Relaxed structures from a DFT study of a vacancy of Si next to interstitial H in Si2N2O (Cmc21)

They can include metastable forms, forms that only their symmetry keeps from distorting, and reference structures, such as a clean host or a free molecule. Many lattices were held, and may come from another functional. Learned potentials proposed many of the starting structures, and made any amorphous part.

A supercell with the defect (1 H, 64 N, 32 O and 63 Si atoms, charge -3), relaxed in r2SCAN:
160
Lattice="4.4423 8.2515 -9.7118 -4.4423 -8.2515 -9.7118 -13.327 -2.7505 0" pbc="T T T"
N -1.921 -0.72 -18.68
Si -11.741 -3.586 -16.997
Si -10.465 -0.817 -17.001
Si -7.31 -0.819 -16.973
Si -1.567 -0.833 -17.002
O -8.891 -1.147 -16.762
O -13.318 -3.904 -16.746
N -11.379 -2.069 -16.243
N -6.396 -2.063 -16.221
N -2.498 -2.07 -16.25
N -6.959 0.704 -16.242
N -1.942 0.674 -16.248
Si -10.449 -4.685 -14.569
Si -7.296 -4.683 -14.563
Si -11.739 -1.922 -14.566
Si -2.879 -1.918 -14.573
Si -10.457 0.832 -14.579
Si -7.32 0.828 -14.553
Si -1.568 0.83 -14.577
Si -6.034 -1.928 -14.512
O -4.443 -1.575 -14.354
O -8.878 -4.361 -14.324
O 0.011 1.149 -14.326
O -8.896 1.203 -14.341
N -10.838 -6.181 -13.797
N -6.337 -3.484 -13.846
N -11.371 -3.433 -13.813
N -2.489 -3.421 -13.821
N -10.803 -0.685 -13.821
N -6.979 -0.669 -13.827
N -1.934 -0.683 -13.82
N -6.386 2.08 -13.814
N -2.484 2.065 -13.803
Si -10.455 -6.332 -12.13
Si -7.311 -6.31 -12.131
Si -11.737 -3.575 -12.135
Si -2.884 -3.587 -12.145
Si -5.988 -3.528 -12.102
Si -7.213 -0.864 -12.072
Si -10.396 -0.833 -12.142
Si -1.572 -0.837 -12.143
Si -6.032 1.917 -12.126
Si -2.869 1.919 -12.135
Si -1.581 4.679 -12.141
Si 1.568 4.658 -12.147
O -8.888 -6.68 -11.896
O -4.416 -4.023 -11.941
O -13.316 -3.89 -11.901
O -8.843 -1.145 -11.891
O -4.441 1.619 -11.902
O -0.008 4.359 -11.886
N -6.185 -2.011 -11.538
N -15.237 -7.556 -11.388
N -11.397 -7.568 -11.37
N -10.828 -4.824 -11.377
N -6.946 -4.817 -11.403
N -11.349 -2.069 -11.388
N -2.487 -2.081 -11.394
N -10.852 0.662 -11.395
N -6.973 0.724 -11.394
N -1.929 0.681 -11.386
N -2.49 3.431 -11.376
N -6.362 3.46 -11.39
N 1.944 6.169 -11.39
H -5.191 -1.677 -9.965
Si -16.214 -10.166 -9.712
Si -14.918 -7.398 -9.707
Si -11.761 -7.415 -9.694
Si -6.045 -7.436 -9.714
Si -10.419 -4.666 -9.707
Si -7.24 -4.636 -9.694
Si -11.704 -1.901 -9.711
Si -2.904 -1.882 -9.721
Si -7.368 0.806 -9.696
Si -1.534 0.824 -9.714
Si -10.436 0.861 -9.729
Si -6.014 3.572 -9.707
Si -2.861 3.574 -9.704
Si -1.578 6.332 -9.699
Si 1.567 6.315 -9.715
O -8.928 1.394 -9.59
O -4.462 -7.114 -9.466
O -8.864 -4.364 -9.477
O -4.387 -1.367 -9.456
O 0.041 1.191 -9.485
O -4.432 3.908 -9.461
O -0.004 6.676 -9.475
O -13.336 -7.095 -9.44
N -15.288 -8.92 -8.961
N -7.028 -6.262 -8.986
N -6.255 -3.582 -8.965
N -11.366 -3.421 -8.957
N -2.528 -3.415 -8.962
N -10.759 -0.666 -8.954
N -1.861 -0.696 -8.972
N -6.4 2.088 -8.959
N -2.476 2.061 -8.961
N -6.93 4.835 -8.957
N 1.879 4.795 -8.966
N -11.387 -8.929 -8.944
N -10.83 -6.174 -8.948
N -7.206 -0.621 -8.949
N -1.937 4.82 -8.944
Si -6.012 -3.558 -7.368
Si -7.338 -0.834 -7.353
Si -10.449 -6.321 -7.274
Si -7.311 -6.315 -7.299
Si -11.737 -3.565 -7.284
Si -2.904 -3.566 -7.285
Si -10.417 -0.819 -7.265
Si -1.547 -0.835 -7.293
Si -6.031 1.891 -7.3
Si -2.874 1.911 -7.292
Si -1.588 4.681 -7.258
Si 1.555 4.67 -7.284
O -4.442 1.592 -7.053
O -8.887 -6.661 -7.003
O -13.303 -3.911 -7.018
O -0.014 4.348 -7.011
O -4.439 -3.868 -6.917
O -8.9 -1.156 -6.852
N -15.272 -7.561 -6.541
N -10.806 -4.8 -6.528
N -6.917 -4.836 -6.514
N -6.416 -2.072 -6.538
N -2.476 -2.064 -6.532
N -11.407 -2.045 -6.539
N -10.833 0.695 -6.529
N -6.925 0.676 -6.499
N -1.931 0.677 -6.538
N -6.376 3.427 -6.53
N -2.514 3.421 -6.54
Si -7.294 -4.677 -4.87
Si -11.758 -1.915 -4.861
Si -6.033 -1.929 -4.895
Si -2.885 -1.93 -4.869
Si -10.453 0.837 -4.858
Si -7.304 0.815 -4.857
Si -1.583 0.815 -4.857
Si -10.441 -4.671 -4.85
O -8.871 -4.352 -4.592
O -4.452 -1.599 -4.617
O -8.882 1.147 -4.588
O -0.008 1.139 -4.604
N -11.372 -3.421 -4.104
N -6.39 -3.429 -4.092
N -2.518 -3.442 -4.11
N -10.84 -0.671 -4.099
N -6.93 -0.685 -4.083
N -1.944 -0.701 -4.109
N -2.522 2.039 -4.111
Si -11.747 -3.572 -2.429
Si -10.46 -0.817 -2.426
Si -7.313 -0.828 -2.424
Si -1.574 -0.836 -2.434
O -13.323 -3.907 -2.2
O -8.888 -1.168 -2.184
N -11.399 -2.053 -1.676
N -6.396 -2.069 -1.657
N -1.948 0.667 -1.685
